Relaxed surfaces of Pd (Fm-3m)

Miller indices refer to the conventional cell with roughly a = 3.9 Å. A slab's termination, or an adsorbate's site, needn't be the most stable one. Unless it was free, the lattice is the bulk crystal's, which may come from another functional.

A (111) slab with O2H added as an adsorbate (HO2Pd28, net moment 8.2 μB), relaxed in RPBE with the first 14 atoms held:
31
Lattice="-1.4079 7.3158 0 -7.0396 2.4386 0 0 0 21.1774" pbc="T T F"
Pd 0 0 5.897
Pd -4.224 2.439 5.897
Pd -1.408 2.439 5.897
Pd -5.632 4.877 5.897
Pd -2.816 4.877 5.897
Pd -7.04 7.316 5.897
Pd -4.224 7.316 5.897
Pd -2.816 1.626 8.2
Pd -7.04 4.064 8.2
Pd -4.224 4.064 8.2
Pd -1.408 4.064 8.2
Pd -5.632 6.503 8.2
Pd -2.816 6.503 8.2
Pd -7.04 8.941 8.2
Pd -2.825 3.248 10.447
Pd -1.406 0.807 10.473
Pd -5.653 3.239 10.506
Pd -7.044 5.696 10.457
Pd -4.233 5.691 10.469
Pd -1.405 5.705 10.496
Pd -5.618 8.121 10.485
Pd -1.416 2.46 12.73
Pd -2.822 4.839 12.734
Pd -4.229 2.443 12.766
Pd -5.634 4.881 12.757
Pd -7.032 7.308 12.764
Pd -4.223 7.312 12.809
Pd -1.436 7.304 12.883
O -1.779 7.411 14.861
O -3.206 7.321 15.14
H -3.296 6.376 15.387

A (111) slab with O2H added as an adsorbate (HO2Pd28, net moment 8.5 μB), relaxed in RPBE with the first 14 atoms held:
31
Lattice="-1.4079 7.3158 0 -7.0396 2.4386 0 0 0 21.1774" pbc="T T F"
Pd 0 0 5.897
Pd -4.224 2.439 5.897
Pd -1.408 2.439 5.897
Pd -5.632 4.877 5.897
Pd -2.816 4.877 5.897
Pd -7.04 7.316 5.897
Pd -4.224 7.316 5.897
Pd -2.816 1.626 8.2
Pd -7.04 4.064 8.2
Pd -4.224 4.064 8.2
Pd -1.408 4.064 8.2
Pd -5.632 6.503 8.2
Pd -2.816 6.503 8.2
Pd -7.04 8.941 8.2
Pd -1.405 0.81 10.458
Pd -2.812 3.249 10.47
Pd -5.607 3.253 10.471
Pd -7.062 5.664 10.509
Pd -4.225 5.722 10.518
Pd -1.402 5.682 10.452
Pd -5.633 8.121 10.471
Pd -8.407 9.712 12.729
Pd -1.343 2.414 12.823
Pd -4.268 2.454 12.765
Pd -2.779 4.845 12.753
Pd -5.595 4.876 12.783
Pd -7.022 7.29 12.756
Pd -4.173 7.281 12.821
O -2.209 1.216 14.467
O -3.395 1.963 15.02
H -5.306 8.537 15.414

A (111) slab with O2H added as an adsorbate (HO2Pd28, net moment 7.8 μB), relaxed in RPBE with the first 14 atoms held:
31
Lattice="-1.4079 7.3158 0 -7.0396 2.4386 0 0 0 21.1774" pbc="T T F"
Pd 0 0 5.897
Pd -4.224 2.439 5.897
Pd -1.408 2.439 5.897
Pd -5.632 4.877 5.897
Pd -2.816 4.877 5.897
Pd -7.04 7.316 5.897
Pd -4.224 7.316 5.897
Pd -2.816 1.626 8.2
Pd -7.04 4.064 8.2
Pd -4.224 4.064 8.2
Pd -1.408 4.064 8.2
Pd -5.632 6.503 8.2
Pd -2.816 6.503 8.2
Pd -7.04 8.941 8.2
Pd -7.032 5.678 10.443
Pd -1.413 0.803 10.47
Pd -5.613 3.238 10.518
Pd -2.834 3.258 10.477
Pd -4.229 5.721 10.523
Pd -1.42 5.683 10.458
Pd -5.635 8.131 10.46
Pd -1.4 2.444 12.709
Pd -7.112 7.278 12.72
Pd -5.667 4.845 12.782
Pd -2.848 4.863 12.782
Pd -4.271 7.28 12.849
Pd -1.454 7.301 12.768
Pd -4.28 2.417 12.851
O -5.102 8.426 14.448
H -2.154 2.013 15.177
O -2.913 1.551 15.601
